Relaxed surfaces of NaFe4N4 (I4/m)

Miller indices refer to the conventional cell with roughly a = 7.6 Å, c = 3.0 Å. A slab's termination, or an adsorbate's site, needn't be the most stable one. Unless it was free, the lattice is the bulk crystal's, which may come from another functional.

A (110) slab (16 Fe, 16 N and 4 Na atoms, net moment 2.8 μB), relaxed in PBEsol with the first 14 atoms held:
36
Lattice="5.5802 0 0 -1.539 5.6554 0 0 0 25.5889" pbc="T T F"
N 4.044 2.619 10.931
N 3.274 5.447 10.931
Fe 2.485 2.195 11.737
Fe 1.715 5.022 11.737
N 1.798 0.489 11.999
N 1.029 3.317 11.999
Na -0.385 1.414 12.794
Na -1.154 4.242 12.794
N 3.012 2.338 13.589
N 2.243 5.166 13.589
Fe 2.326 0.633 13.852
Fe 1.557 3.461 13.852
N 0.767 0.209 14.658
N -0.002 3.036 14.658
Na 4.02 5.649 7.496
N 3.308 0.892 8.386
N 2.528 3.733 8.395
Fe 2.234 2.126 9.004
Fe 1.454 4.952 9.034
N 0.553 1.666 9.242
N -0.224 4.498 9.259
Fe 4.388 1.197 9.857
Fe 3.624 4.02 9.86
Fe 0.961 0.274 10.423
Fe 0.197 3.079 10.409
Fe 3.844 2.577 15.18
Fe 3.08 5.381 15.166
Fe 0.418 1.635 15.729
Fe -0.346 4.458 15.732
N 4.266 1.157 16.329
N 3.488 3.99 16.347
Fe 2.588 0.703 16.555
Fe 1.807 3.529 16.585
N 1.513 1.922 17.194
N 0.734 4.763 17.202
Na 0.021 0.006 18.092

A (110) slab (8 Fe, 8 N and 2 Na atoms, net moment 1.6 μB), relaxed in PBEsol with the first 7 atoms held:
18
Lattice="2.9305 0 0 1.4653 5.3844 0 0 0 24.7938" pbc="T T F"
Fe 2.931 1.058 10.384
N 1.465 4.589 10.931
Fe 1.465 2.974 11.737
N 2.931 1.864 11.999
Na 1.465 0 12.794
N 1.465 3.521 13.589
Fe 2.931 2.411 13.852
Na 2.931 0.02 7.495
N 2.931 3.535 8.301
Fe 1.465 2.745 8.927
N 1.465 0.995 9.2
Fe 2.931 4.551 9.872
N 2.931 0.79 14.72
Fe 1.465 4.363 15.173
Fe 1.465 0.77 15.794
N 2.931 4.365 16.31
Fe 2.931 2.638 16.509
N 1.465 1.979 17.151
